Relaxed structures from a DFT study of a Si dangling bond (backed by three O) near the interface of nitrided SiO2 on Si0.75Ge0.25(110) strained to Si

They can include metastable forms and reference structures, such as a clean host or a free molecule. Learned potentials proposed many of the starting structures, and made any amorphous part.

A periodic cell (Ge48H7N16O136Si262, net moment 1 μB), relaxed in HSE06:
469
Lattice="10.8886 11.5491 0 -10.8886 11.5491 0 -0.7137 -0.4219 31.6983" pbc="T T T"
Si 1.353 7.778 0.525
Si 1.351 19.327 0.523
Si 2.519 5.644 0.688
Si 2.518 17.194 0.687
Si -2.927 5.512 0.933
Si -4.192 7.492 0.916
Si 6.696 7.492 0.916
Si -8.075 9.544 0.891
Si 2.815 9.545 0.893
Si -4.342 11.333 0.938
Si 6.547 11.334 0.939
Si -3.137 13.317 0.874
Si 7.751 13.318 0.873
Si -2.927 17.06 0.932
Si -2.922 9.451 1.039
Si 7.966 9.451 1.039
Si -9.643 11.352 1.005
Si 1.246 11.352 1.005
Si 1.067 3.859 1.107
Si -8.547 13.439 1.08
Si 2.342 13.439 1.08
Si 1.067 15.408 1.106
Si -4.376 15.246 1.157
Si 6.512 15.247 1.157
Ge -0.091 7.607 2.621
Ge -0.091 19.157 2.62
Si -1.579 1.781 2.719
Si 3.78 5.723 2.746
Si -1.579 13.33 2.72
Si 3.779 17.272 2.745
Si -1.571 5.696 2.835
Si -1.571 17.245 2.834
Ge -5.58 7.537 2.871
Ge 5.309 7.537 2.871
Si -6.929 9.499 2.903
Si -1.537 9.514 2.909
Si 3.96 9.499 2.903
Si -5.665 11.429 2.883
Si -0.173 11.422 2.896
Si 5.224 11.429 2.884
Si 10.715 11.422 2.896
Si -7.103 13.293 2.937
Si 3.786 13.294 2.937
Si -1.537 21.063 2.909
Si -0.298 3.756 2.956
Ge -5.789 15.294 3.013
Si -0.298 15.304 2.955
Ge 5.099 15.294 3.013
Si 2.498 5.675 4.725
Si 1.134 7.567 4.73
Si -2.941 13.357 4.683
Si 7.947 13.357 4.683
Si 2.498 17.224 4.724
Si 1.133 19.116 4.729
Si 1.143 3.758 4.804
Si -2.903 5.683 4.788
Ge -8.372 9.496 4.808
Ge 2.517 9.496 4.808
Si -4.302 11.46 4.793
Si 6.587 11.461 4.793
Si -4.262 15.303 4.842
Si 1.143 15.307 4.804
Si 6.627 15.303 4.842
Si -2.903 17.232 4.788
Si -4.283 7.554 4.862
Si 6.606 7.553 4.862
Ge -2.918 9.505 4.853
Ge 7.97 9.506 4.853
Si -9.799 11.409 4.859
Si 1.09 11.409 4.859
Ge -8.422 13.334 4.89
Ge 2.467 13.334 4.891
Ge -1.607 1.786 6.689
Si -1.564 5.697 6.716
Si 3.888 5.657 6.66
Si -0.205 7.599 6.695
Ge -1.607 13.335 6.689
Si -1.564 17.246 6.716
Si 3.888 17.206 6.659
Si -0.205 19.148 6.695
Ge -0.189 3.759 6.769
Si -5.654 7.582 6.761
Si 5.235 7.582 6.761
Si -6.986 9.509 6.768
Si -1.571 9.494 6.816
Si 3.902 9.509 6.768
Si -5.606 11.41 6.763
Si -0.229 11.394 6.773
Si 5.282 11.41 6.763
Si 10.659 11.394 6.773
Ge -6.975 13.364 6.837
Ge 3.914 13.364 6.837
Si -5.602 15.315 6.763
Ge -0.189 15.309 6.769
Si 5.287 15.315 6.762
Si -1.571 21.043 6.816
Ge 2.525 5.666 8.639
Si 1.142 7.612 8.641
Ge 2.525 17.215 8.639
Si 1.142 19.161 8.641
Si 1.159 3.714 8.732
Ge -2.931 5.675 8.674
Si -4.321 7.613 8.707
Si 6.568 7.612 8.707
Si -8.345 9.487 8.688
Si -2.925 9.503 8.735
Si 2.544 9.487 8.689
Si 7.963 9.503 8.735
Ge -9.733 11.43 8.717
Si -4.274 11.422 8.704
Ge 1.155 11.43 8.717
Si 6.615 11.422 8.704
Si -2.944 13.348 8.682
Si 7.945 13.349 8.682
Si -4.288 15.268 8.69
Si 1.159 15.263 8.732
Si 6.601 15.268 8.69
Ge -2.931 17.224 8.674
Si -8.365 13.376 8.774
Si 2.524 13.376 8.774
Si -1.58 1.796 10.612
Si -0.184 3.686 10.646
Si 3.885 5.697 10.599
Si -5.652 7.596 10.64
Si -0.165 7.637 10.616
Si 5.237 7.596 10.641
Si -7.043 9.472 10.646
Si 3.845 9.472 10.646
Si -1.58 13.345 10.612
Si -0.184 15.235 10.646
Ge -5.656 15.287 10.643
Ge 5.232 15.287 10.642
Si 3.885 17.246 10.598
Si -0.165 19.186 10.616
Si -0.22 -0.118 10.672
Ge -1.516 5.669 10.657
Si -1.565 9.514 10.658
Ge -5.663 11.419 10.674
Si -0.22 11.431 10.672
Ge 5.225 11.419 10.674
Si -7.051 13.358 10.706
Si 3.837 13.358 10.706
Ge -1.516 17.218 10.656
Si -1.565 21.063 10.658
Ge 2.487 5.677 12.529
Si -2.942 13.345 12.532
Si 7.947 13.345 12.532
Ge 2.487 17.226 12.528
Si 1.148 3.692 12.575
Ge -2.947 5.668 12.636
Si -4.335 7.603 12.582
Si 1.123 7.638 12.586
Si 6.554 7.603 12.583
Si -8.359 9.517 12.591
Ge -2.922 9.514 12.639
Si 2.529 9.517 12.591
Ge 7.967 9.514 12.639
Si -9.717 11.425 12.573
Si 1.172 11.425 12.574
Si -4.289 15.244 12.588
Si 1.148 15.241 12.575
Si 6.6 15.244 12.588
Ge -2.947 17.217 12.636
Si 1.123 19.187 12.586
Si -4.302 11.458 12.655
Si 6.586 11.458 12.655
Si -8.363 13.335 12.655
Si 2.526 13.335 12.655
Ge -1.603 1.803 14.499
Si -0.233 3.747 14.463
Ge 3.933 5.657 14.489
Si -5.627 7.649 14.526
Si -0.218 7.599 14.533
Si 5.262 7.649 14.527
Si -6.986 9.561 14.515
Si 3.902 9.56 14.515
Ge -11.06 11.399 14.544
Ge -0.171 11.399 14.544
Ge -1.603 13.351 14.499
Si -5.654 15.217 14.481
Si 5.235 15.217 14.481
Si -0.233 15.296 14.462
Ge 3.933 17.207 14.489
Si -0.218 19.148 14.532
Si -1.546 5.671 14.569
Si -1.574 9.494 14.623
Si -5.596 11.434 14.64
Si 5.292 11.434 14.64
Si -7.021 13.314 14.614
Si 3.867 13.314 14.615
Si -1.546 17.22 14.569
Si -1.574 21.043 14.623
Si 1.112 3.727 16.346
Si 1.112 15.276 16.345
Si 2.499 5.599 16.368
Ge 1.278 7.623 16.401
Si -4.222 7.669 16.413
Si 6.667 7.669 16.413
Si -8.301 9.601 16.449
Si 2.587 9.601 16.449
Si -4.353 15.243 16.398
Si 6.535 15.243 16.398
Si 2.499 17.148 16.368
Ge 1.278 19.173 16.401
Ge -2.979 5.647 16.499
Ge -2.961 13.337 16.524
Ge 7.927 13.337 16.524
Si -8.46 13.367 16.505
Si 2.428 13.367 16.506
Ge -2.978 17.196 16.499
Si -2.814 9.522 16.629
Si 8.074 9.522 16.629
Si -9.777 11.421 16.554
Si 1.111 11.421 16.555
Si -4.306 11.351 16.667
Si 6.582 11.351 16.667
Si 3.922 5.645 18.177
Si -5.671 7.57 18.202
Si 5.218 7.57 18.203
Si 3.922 17.194 18.176
Si -0.158 3.782 18.288
Si -1.446 5.711 18.309
Si -5.679 15.269 18.298
Si -0.157 15.331 18.287
Si 5.209 15.267 18.299
Si -1.445 17.26 18.308
Si -1.542 1.877 18.43
Si -0.008 7.519 18.37
Si -7.088 9.388 18.449
Si 3.8 9.388 18.45
Si -7.143 13.337 18.441
Si 3.745 13.335 18.442
Si -1.541 13.426 18.431
Si -0.008 19.068 18.369
Si -0.244 -0.061 18.525
Si -0.243 11.488 18.526
Si -1.407 9.396 18.593
Si -5.817 11.448 18.551
Si 5.071 11.447 18.551
Si -1.407 20.945 18.593
O 0.945 3.985 19.511
O 0.948 15.532 19.508
O -4.56 15.558 19.508
O 6.328 15.556 19.508
H -2.393 1.934 19.649
O 3.197 5.856 19.638
O -8.146 8.912 19.636
O 2.742 8.912 19.636
H -2.393 13.485 19.65
O 3.198 17.406 19.638
O -4.932 7.461 19.664
O 5.955 7.463 19.666
O -10.168 11.792 19.82
O 0.721 11.79 19.823
O -1.819 5.937 19.922
O -1.818 17.485 19.921
N 0.652 7.107 19.976
O -2.263 9.057 19.965
N 0.653 18.656 19.974
O -2.262 20.607 19.965
O -5.266 11.959 20.071
O 5.624 11.958 20.071
N -7.728 12.97 20.099
N 3.16 12.966 20.101
Si 1.86 8.082 20.738
Si 1.86 19.631 20.738
Si -9.225 12.608 20.838
Si 1.664 12.606 20.841
Si -0.602 6.354 20.95
Si -0.6 17.902 20.948
Si -6.272 12.846 21.037
Si 4.618 12.844 21.037
Si 1.052 3.928 21.133
Si 1.054 15.476 21.131
Si -4.891 15.594 21.102
Si 5.997 15.593 21.102
Si 3.448 5.696 21.232
Si -4.968 7.144 21.241
Si 5.92 7.144 21.243
Si 3.449 17.245 21.231
O -5.937 14.402 21.314
O 4.952 14.4 21.315
O 0.904 2.354 21.481
N -5.696 5.556 21.516
Si -2.346 8.479 21.484
O 0.905 13.903 21.481
N -5.696 17.106 21.515
Si -2.345 20.027 21.484
O 2.514 4.44 21.649
O 1.122 9.249 21.595
O 2.516 15.987 21.648
O 1.122 20.799 21.594
O -3.464 7.338 21.719
O -3.463 18.887 21.718
N -0.216 4.899 21.81
N -0.213 16.446 21.808
O -3.56 3.569 21.907
N 2.832 7.176 21.895
O -1.055 7.589 21.907
O -3.56 15.12 21.907
N 2.832 18.725 21.894
O -1.054 19.138 21.905
O -5.744 8.306 22.068
O 5.146 8.306 22.072
O -8.876 11.675 22.096
O 2.008 11.674 22.102
O -2.595 9.782 22.38
O 8.295 9.779 22.382
O -6.207 12.219 22.517
O 4.683 12.215 22.517
O -2.641 12.475 22.535
O 8.248 12.472 22.536
Si -9.163 10.233 22.717
Si 1.724 10.23 22.721
Si -3.081 2.44 22.994
Si -7.071 8.139 22.975
Si 3.818 8.138 22.977
Si -3.082 13.992 22.995
O -7.792 9.556 23.245
O 3.096 9.554 23.248
Si -2.836 11.045 23.332
Si 8.055 11.042 23.335
Si -0.876 4.518 23.372
Si -0.872 16.067 23.369
O -1.711 3.118 23.559
O -1.712 14.67 23.559
O -1.891 17.228 23.849
O -1.898 5.669 23.861
O -10.199 10.432 23.904
O 0.688 10.422 23.909
O -4.34 11.064 23.941
O 6.551 11.063 23.944
Si -5.367 12.321 23.897
Si 5.523 12.319 23.897
O -4.404 13.67 23.939
O 6.486 13.668 23.938
O 0.476 4.477 24.276
O 0.477 16.027 24.275
O -6.639 7.588 24.438
O 4.249 7.585 24.441
O -1.814 10.872 24.561
O 9.077 10.87 24.563
O -4.134 6.842 24.741
O -4.136 18.389 24.74
Si -0.327 10.619 25.116
O -6.459 12.229 25.099
O 4.43 12.229 25.098
Si -0.321 22.176 25.115
Si -2.725 6.157 25.169
Si -2.714 17.711 25.171
Si -5.556 6.998 25.492
Si 5.331 6.995 25.497
O 0.791 6.811 25.624
O 0.793 18.362 25.624
Si 0.923 5.178 25.652
Si 0.922 16.729 25.652
O 4.796 5.55 25.916
O -6.094 5.553 25.913
O -1.84 7.291 25.899
O -1.835 18.877 25.872
O 0.06 0.405 25.963
O -0.207 9.296 26.047
O 0.059 11.943 25.966
O -0.186 20.857 26.05
O 2.388 4.629 26.065
H -3.003 5.024 26.059
O 2.386 16.179 26.065
Si -0.366 7.719 26.366
Si -0.358 19.28 26.361
O -5.883 10.147 26.533
O 5.004 10.147 26.535
Si -6.736 11.493 26.515
Si 4.152 11.494 26.516
O -0.237 4.739 26.695
O -0.242 16.292 26.693
Si 3.822 4.704 26.848
Si 3.821 16.256 26.846
O -5.341 7.759 26.918
O 5.546 7.759 26.92
O -8.256 11.053 26.922
O 2.633 11.056 26.923
O -6.229 14.879 27.069
O 4.661 14.883 27.069
Si -0.42 0.792 27.456
Si -0.421 12.339 27.456
O -1.903 11.693 27.608
O 8.986 11.693 27.605
O -0.437 2.369 27.72
Si -5.255 9.188 27.656
Si 5.634 9.189 27.657
O -6.176 12.402 27.713
O 4.714 12.404 27.712
O -0.439 13.918 27.711
O -3.729 9.667 27.889
O 7.159 9.668 27.888
O -0.264 7.468 27.961
O -0.269 19.022 27.956
Si -0.181 3.919 28.067
Si -0.185 15.467 28.063
O 3.561 5.345 28.316
Si -6.042 13.872 28.324
Si 4.847 13.875 28.323
O 3.559 16.895 28.315
Si -8.971 10.728 28.354
Si 1.917 10.731 28.356
O -10.254 11.686 28.502
O 0.635 11.689 28.505
O -9.381 9.187 28.617
O 1.507 9.19 28.618
Si -2.672 10.661 28.583
Si 8.216 10.663 28.581
O 1.269 4.162 28.711
O 1.267 15.707 28.705
O -1.275 4.531 29.087
O -6.073 9.22 29.083
O 4.816 9.221 29.084
O -1.275 16.079 29.086
Si 0.702 7.888 29.18
O -4.691 13.839 29.209
O 6.198 13.842 29.208
Si 0.697 19.436 29.177
O -1.534 9.738 29.255
O -7.249 14.274 29.3
O 3.639 14.275 29.299
Si 2.31 16.766 29.347
O -1.534 21.289 29.255
Si 2.314 5.219 29.35
O 1.752 6.713 29.48
O 1.743 18.258 29.476
O -7.911 11.05 29.552
O 2.978 11.052 29.553
O -3.438 11.551 29.689
O 7.449 11.554 29.686
O -2.292 2.398 30.011
O -2.292 13.945 30.01
Si -3.629 13.078 30.197
Si 7.259 13.08 30.196
Si -6.88 10.007 30.267
Si 4.009 10.008 30.268
Si -1.753 3.845 30.466
Si -1.754 15.392 30.465
N -0.092 8.038 30.717
H -8.195 12.534 30.73
H 2.695 12.534 30.73
N -0.095 19.587 30.715
Si -1.204 9.349 30.781
Si -1.205 20.899 30.78
N 2.644 4.654 30.936
Si -7.463 14.656 30.853
Si 3.425 14.657 30.852
N 2.641 16.202 30.934
O -2.8 4.812 31.224
O -5.899 10.876 31.206
O 4.99 10.877 31.207
O -2.801 16.359 31.223
O -7.761 9.075 31.267
O 3.128 9.077 31.268
O -0.509 3.515 31.413
H -5.798 7.115 31.423
H 5.09 7.115 31.422
N -8.28 13.288 31.404
N 2.61 13.288 31.404
O -0.509 15.063 31.412
O -2.59 8.939 31.473
O -0.559 10.665 31.483
O -6.021 14.892 31.516
O 4.867 14.895 31.516
O -2.592 20.491 31.472
O -0.56 22.214 31.483

A periodic cell (Ge48H7N16O136Si262, charge -1), relaxed in HSE06:
469
Lattice="10.8886 11.5491 0 -10.8886 11.5491 0 -0.7137 -0.4219 31.6983" pbc="T T T"
Si 1.356 7.777 0.523
Si 1.354 19.324 0.504
Si 2.524 5.644 0.684
Si 2.518 17.191 0.677
Si -2.926 5.508 0.936
Si -4.192 7.489 0.918
Si 6.7 7.487 0.914
Si -8.073 9.54 0.886
Si 2.818 9.543 0.891
Si -4.341 11.335 0.932
Si 6.547 11.328 0.936
Si -3.132 13.317 0.865
Si 7.75 13.312 0.872
Si -2.921 17.056 0.928
Si 7.969 9.447 1.037
Si -2.924 9.451 1.039
Si -9.642 11.347 1.001
Si 1.249 11.351 1.005
Si 1.07 3.862 1.104
Si -8.548 13.437 1.074
Si 2.349 13.438 1.081
Si 1.07 15.403 1.109
Si -4.372 15.243 1.154
Si 6.516 15.242 1.162
Ge -0.089 7.608 2.62
Ge -0.086 19.155 2.612
Si -1.579 1.778 2.717
Si 3.783 5.722 2.744
Si -1.579 13.33 2.716
Si 3.776 17.27 2.741
Si -1.567 5.695 2.835
Si -1.567 17.243 2.833
Ge -5.582 7.534 2.871
Ge 5.313 7.535 2.87
Si -6.93 9.497 2.9
Si -1.536 9.514 2.908
Si 3.962 9.496 2.903
Si -5.665 11.427 2.879
Si -0.171 11.423 2.896
Si 5.227 11.425 2.885
Si 10.718 11.42 2.894
Si -7.103 13.293 2.932
Si 3.789 13.289 2.94
Si -1.534 21.059 2.907
Si -0.297 3.753 2.953
Ge -5.786 15.292 3.011
Si -0.294 15.303 2.96
Ge 5.098 15.293 3.014
Si 2.499 5.674 4.722
Si 1.134 7.566 4.729
Si -2.94 13.356 4.681
Si 7.949 13.356 4.682
Si 2.499 17.223 4.723
Si 1.133 19.115 4.725
Si 1.145 3.757 4.802
Si -2.902 5.682 4.787
Ge -8.371 9.494 4.806
Ge 2.518 9.495 4.807
Si -4.302 11.46 4.79
Si 6.59 11.458 4.793
Si -4.26 15.302 4.841
Si 1.145 15.306 4.808
Si 6.628 15.301 4.842
Si -2.9 17.231 4.786
Si -4.282 7.552 4.861
Si 6.608 7.552 4.862
Ge -2.918 9.505 4.852
Ge 7.974 9.504 4.852
Si -9.797 11.408 4.858
Si 1.091 11.408 4.859
Ge -8.42 13.332 4.887
Ge 2.468 13.332 4.892
Ge -1.606 1.785 6.688
Si -1.564 5.696 6.716
Si 3.889 5.657 6.658
Si -0.204 7.598 6.694
Ge -1.607 13.334 6.688
Si -1.564 17.245 6.715
Si 3.889 17.206 6.659
Si -0.203 19.147 6.693
Ge -0.187 3.759 6.768
Si -5.653 7.581 6.761
Si 5.236 7.581 6.761
Si -6.986 9.508 6.767
Si -1.571 9.493 6.815
Si 3.903 9.508 6.768
Si -5.605 11.409 6.761
Si -0.229 11.393 6.773
Si 5.285 11.409 6.763
Si 10.661 11.394 6.772
Ge -6.974 13.364 6.835
Ge 3.915 13.363 6.838
Si -5.6 15.314 6.762
Ge -0.188 15.308 6.771
Si 5.288 15.314 6.763
Si -1.57 21.042 6.816
Ge 2.526 5.666 8.639
Si 1.142 7.612 8.641
Ge 2.526 17.215 8.639
Si 1.143 19.161 8.64
Si 1.16 3.714 8.731
Ge -2.93 5.675 8.674
Si -4.321 7.613 8.707
Si 6.568 7.612 8.707
Si -8.344 9.487 8.687
Si -2.925 9.503 8.735
Si 2.545 9.487 8.688
Si 7.965 9.503 8.735
Ge -9.732 11.43 8.717
Si -4.274 11.422 8.703
Ge 1.156 11.43 8.717
Si 6.616 11.421 8.705
Si -2.943 13.348 8.682
Si 7.946 13.348 8.682
Si -4.288 15.268 8.69
Si 1.16 15.263 8.734
Si 6.601 15.268 8.69
Ge -2.93 17.224 8.674
Si -8.363 13.376 8.774
Si 2.525 13.376 8.775
Si -1.58 1.796 10.612
Si -0.184 3.686 10.646
Si 3.885 5.698 10.598
Si -5.652 7.596 10.641
Si -0.165 7.638 10.617
Si 5.237 7.596 10.641
Si -7.043 9.472 10.645
Si 3.846 9.472 10.646
Si -1.58 13.346 10.612
Si -0.184 15.236 10.648
Ge -5.655 15.288 10.643
Ge 5.233 15.288 10.643
Si 3.885 17.247 10.599
Si -0.165 19.186 10.616
Si -0.219 -0.118 10.672
Ge -1.515 5.669 10.657
Si -1.565 9.514 10.658
Ge -5.663 11.419 10.674
Si -0.22 11.432 10.672
Ge 5.226 11.419 10.675
Si -7.051 13.359 10.706
Si 3.837 13.359 10.708
Ge -1.516 17.219 10.657
Si -1.564 21.063 10.658
Ge 2.488 5.678 12.529
Si -2.941 13.347 12.533
Si 7.947 13.346 12.532
Ge 2.488 17.227 12.53
Si 1.148 3.693 12.575
Ge -2.947 5.669 12.636
Si -4.336 7.604 12.583
Si 1.123 7.638 12.586
Si 6.553 7.604 12.583
Si -8.359 9.517 12.591
Ge -2.922 9.515 12.639
Si 2.53 9.518 12.591
Ge 7.967 9.515 12.639
Si -9.717 11.426 12.575
Si 1.172 11.426 12.574
Si -4.289 15.245 12.589
Si 1.148 15.242 12.578
Si 6.599 15.245 12.589
Ge -2.946 17.218 12.637
Si 1.122 19.188 12.587
Si -4.302 11.459 12.656
Si 6.586 11.459 12.656
Si -8.362 13.335 12.656
Si 2.526 13.336 12.657
Ge -1.603 1.803 14.499
Si -0.234 3.748 14.462
Ge 3.933 5.659 14.491
Si -0.217 7.6 14.534
Si 5.262 7.65 14.527
Si -5.628 7.651 14.527
Si -6.986 9.563 14.515
Si 3.902 9.562 14.515
Ge -11.06 11.4 14.545
Ge -0.172 11.401 14.544
Ge -1.604 13.354 14.501
Si -5.653 15.219 14.484
Si 5.234 15.219 14.482
Si -0.233 15.298 14.465
Ge 3.932 17.208 14.492
Si -0.218 19.149 14.534
Si -1.546 5.672 14.569
Si -1.574 9.495 14.623
Si -5.596 11.436 14.64
Si 5.292 11.436 14.641
Si -7.021 13.316 14.616
Si 3.866 13.316 14.617
Si -1.547 17.221 14.572
Si -1.575 21.044 14.624
Si 1.111 3.728 16.346
Si 2.498 5.599 16.369
Ge 1.278 7.625 16.402
Si -4.221 7.671 16.414
Si 6.666 7.669 16.415
Si -8.303 9.603 16.447
Si 2.587 9.604 16.448
Si -4.355 15.246 16.403
Si 6.534 15.244 16.399
Si 1.109 15.279 16.351
Si 2.495 17.151 16.369
Ge 1.274 19.176 16.404
Ge -2.979 5.649 16.499
Ge -2.962 13.34 16.526
Ge 7.926 13.337 16.524
Si -8.461 13.369 16.507
Si 2.427 13.37 16.507
Ge -2.977 17.197 16.504
Si -2.814 9.525 16.629
Si 8.074 9.524 16.631
Si -9.778 11.424 16.556
Si 1.111 11.423 16.554
Si -4.307 11.354 16.667
Si 6.58 11.351 16.669
Si 3.919 5.645 18.18
Si -5.673 7.572 18.202
Si 5.216 7.568 18.204
Si 3.921 17.196 18.176
Si -0.159 3.784 18.288
Si -1.446 5.714 18.308
Si -5.68 15.27 18.306
Si -0.156 15.335 18.297
Si 5.207 15.27 18.299
Si -1.445 17.264 18.316
Si -1.542 1.878 18.43
Si -0.008 7.522 18.372
Si -7.089 9.39 18.448
Si -7.145 13.338 18.445
Si 3.743 13.337 18.445
Si -1.542 13.431 18.433
Si -0.009 19.073 18.376
Si -0.245 -0.06 18.528
Si 3.799 9.387 18.45
Si -0.246 11.492 18.526
Si -1.407 9.399 18.594
Si 5.068 11.448 18.555
Si -5.819 11.45 18.551
Si -1.411 20.948 18.599
O 0.942 3.986 19.51
O 0.952 15.532 19.512
O -4.561 15.557 19.511
O 6.328 15.564 19.505
H -2.396 1.938 19.646
O 3.19 5.856 19.637
O -8.145 8.911 19.63
O 2.733 8.912 19.627
H -2.398 13.483 19.649
O 3.2 17.409 19.637
O -4.94 7.468 19.666
O 5.953 7.453 19.66
O -10.17 11.795 19.823
O 0.722 11.795 19.816
O -1.821 5.94 19.919
O -1.82 17.496 19.921
N 0.649 7.109 19.975
O -2.265 9.059 19.962
N 0.654 18.658 19.972
O -2.273 20.621 19.962
O -5.265 11.963 20.068
O 5.62 11.96 20.073
N -7.73 12.964 20.099
N 3.157 12.967 20.1
Si 1.86 8.083 20.74
Si 1.858 19.632 20.736
Si -9.225 12.607 20.844
Si 1.657 12.614 20.841
Si -0.604 6.357 20.949
Si -6.271 12.849 21.04
Si 4.612 12.847 21.04
Si -0.605 17.908 20.961
Si 1.051 3.931 21.134
Si 1.043 15.487 21.142
Si -4.891 15.595 21.11
Si 5.995 15.599 21.101
Si 3.449 5.702 21.233
Si -4.974 7.149 21.245
Si 5.922 7.145 21.245
Si 3.444 17.246 21.232
O -5.95 14.408 21.305
O 4.95 14.404 21.305
O 0.904 2.357 21.481
N -5.698 5.56 21.515
Si -2.35 8.484 21.484
O 0.9 13.908 21.477
N -5.7 17.108 21.511
Si -2.35 20.036 21.488
O 2.51 4.445 21.647
O 1.116 9.255 21.586
O 2.518 15.985 21.645
O 1.128 20.808 21.587
O -3.467 7.342 21.714
O -3.461 18.894 21.701
N -0.22 4.9 21.808
N -0.212 16.459 21.809
O -3.564 3.576 21.906
N 2.83 7.181 21.892
O -1.059 7.593 21.904
O -3.565 15.107 21.904
N 2.831 18.728 21.892
O -1.044 19.168 21.887
O 5.138 8.314 22.048
O -5.747 8.309 22.075
O -8.879 11.676 22.103
O 1.997 11.68 22.099
O -2.6 9.787 22.377
O 8.285 9.799 22.368
O -6.203 12.218 22.516
O 4.673 12.228 22.521
O -2.641 12.476 22.547
O 8.237 12.48 22.536
Si -9.171 10.232 22.725
Si 1.721 10.233 22.715
Si -3.089 2.445 22.996
Si -7.077 8.139 22.981
Si 3.825 8.144 22.98
Si -3.068 14.004 23.013
O 3.099 9.566 23.226
O -7.799 9.554 23.253
Si -2.837 11.048 23.337
Si 8.047 11.047 23.337
Si -0.88 4.522 23.371
Si -0.898 16.109 23.394
O -1.685 14.663 23.537
O -1.721 3.126 23.56
O -1.901 17.254 23.842
O -1.898 5.678 23.857
O -10.213 10.428 23.902
O 0.686 10.413 23.906
O -4.342 11.061 23.945
O 6.542 11.074 23.943
Si -5.362 12.325 23.899
Si 5.515 12.328 23.902
O -4.402 13.667 23.941
O 6.476 13.68 23.939
O 0.47 4.475 24.272
O 0.487 16.035 24.265
O -6.642 7.579 24.439
O 4.243 7.604 24.437
O -1.816 10.854 24.565
O 9.07 10.883 24.561
O -4.129 6.861 24.737
O -4.124 18.416 24.718
Si -0.326 10.611 25.115
O -6.464 12.227 25.093
O 4.425 12.238 25.105
Si -0.336 22.154 25.121
Si -2.726 6.164 25.166
Si -2.787 17.5 25.315
Si -5.551 7 25.492
Si 5.368 6.99 25.466
O 0.788 6.798 25.63
Si 0.934 16.746 25.634
O 0.807 18.374 25.63
Si 0.917 5.164 25.656
O -1.855 18.837 25.835
O -6.059 5.549 25.923
O 4.741 5.569 25.877
O -1.839 7.288 25.906
O 0.053 0.391 25.964
H -3.011 5.025 26.047
O -0.2 9.289 26.048
O 0.062 11.935 25.964
O 2.413 16.195 26.038
O 2.366 4.598 26.081
O -0.204 20.847 26.056
Si -0.418 19.249 26.33
Si -0.362 7.713 26.369
O -5.877 10.156 26.536
O 5.015 10.153 26.532
Si -6.738 11.498 26.513
Si 4.159 11.493 26.52
O -0.254 4.727 26.691
O -0.183 16.288 26.705
Si 3.819 4.715 26.832
Si 3.829 16.258 26.837
O 5.507 7.746 26.92
O -5.341 7.765 26.916
O -8.254 11.048 26.922
O 2.638 11.055 26.93
O -6.234 14.89 27.065
O 4.666 14.882 27.068
Si -0.424 0.777 27.454
Si -0.42 12.339 27.451
Si 5.628 9.168 27.643
O -1.902 11.686 27.603
O 8.976 11.693 27.61
O -0.435 2.356 27.725
Si -5.253 9.193 27.655
O -6.183 12.411 27.709
O 4.719 12.403 27.718
O -0.44 13.912 27.718
O -3.727 9.663 27.893
O 7.149 9.658 27.895
O -0.284 19.02 27.943
O -0.262 7.465 27.966
Si -0.193 3.909 28.063
Si -0.166 15.461 28.06
O 3.548 5.345 28.309
Si -8.975 10.713 28.349
Si -6.045 13.885 28.313
Si 4.856 13.876 28.32
O 3.564 16.892 28.311
Si 1.918 10.731 28.358
O -10.26 11.669 28.502
O 0.631 11.682 28.503
O -9.37 9.172 28.622
O 1.51 9.188 28.623
Si -2.67 10.661 28.581
Si 8.207 10.652 28.577
O 1.248 4.167 28.722
O 1.29 15.664 28.72
O -1.295 4.519 29.078
O -6.07 9.222 29.083
O 4.809 9.223 29.079
O -1.234 16.082 29.104
Si 0.704 7.887 29.182
O -4.702 13.838 29.215
O 6.212 13.846 29.204
Si 0.686 19.419 29.15
Si 2.31 5.218 29.345
O -1.534 9.738 29.259
O -7.252 14.278 29.297
O 3.655 14.272 29.305
Si 2.312 16.753 29.337
O -1.538 21.289 29.255
O 1.748 6.712 29.494
O 1.727 18.237 29.469
O -7.917 11.046 29.55
O 2.972 11.053 29.562
O 7.446 11.545 29.69
O -3.437 11.553 29.686
O -2.282 2.383 30.033
O -2.297 13.952 29.998
Si -3.63 13.082 30.186
Si 7.261 13.071 30.193
Si -6.881 10.009 30.263
Si 4.01 10.006 30.262
Si -1.756 3.84 30.465
Si -1.745 15.39 30.46
N -0.092 8.039 30.72
H -8.201 12.536 30.72
H 2.704 12.536 30.734
N -0.092 19.582 30.705
Si -1.204 9.349 30.782
Si -7.464 14.656 30.848
Si -1.202 20.892 30.774
N 2.644 4.652 30.934
Si 3.433 14.659 30.854
N 2.652 16.203 30.934
O -2.805 4.805 31.225
O -5.899 10.879 31.203
O 4.988 10.873 31.209
O -2.79 16.359 31.225
O -7.75 9.075 31.272
O 3.131 9.075 31.269
O -0.504 3.534 31.411
H -5.797 7.109 31.424
H 5.091 7.111 31.424
N -8.279 13.285 31.4
N 2.621 13.288 31.41
O -0.524 15.032 31.431
O -2.589 8.937 31.476
O -0.561 10.664 31.489
O -6.025 14.891 31.521
O 4.875 14.896 31.521
O -2.585 20.483 31.477
O -0.56 22.207 31.485
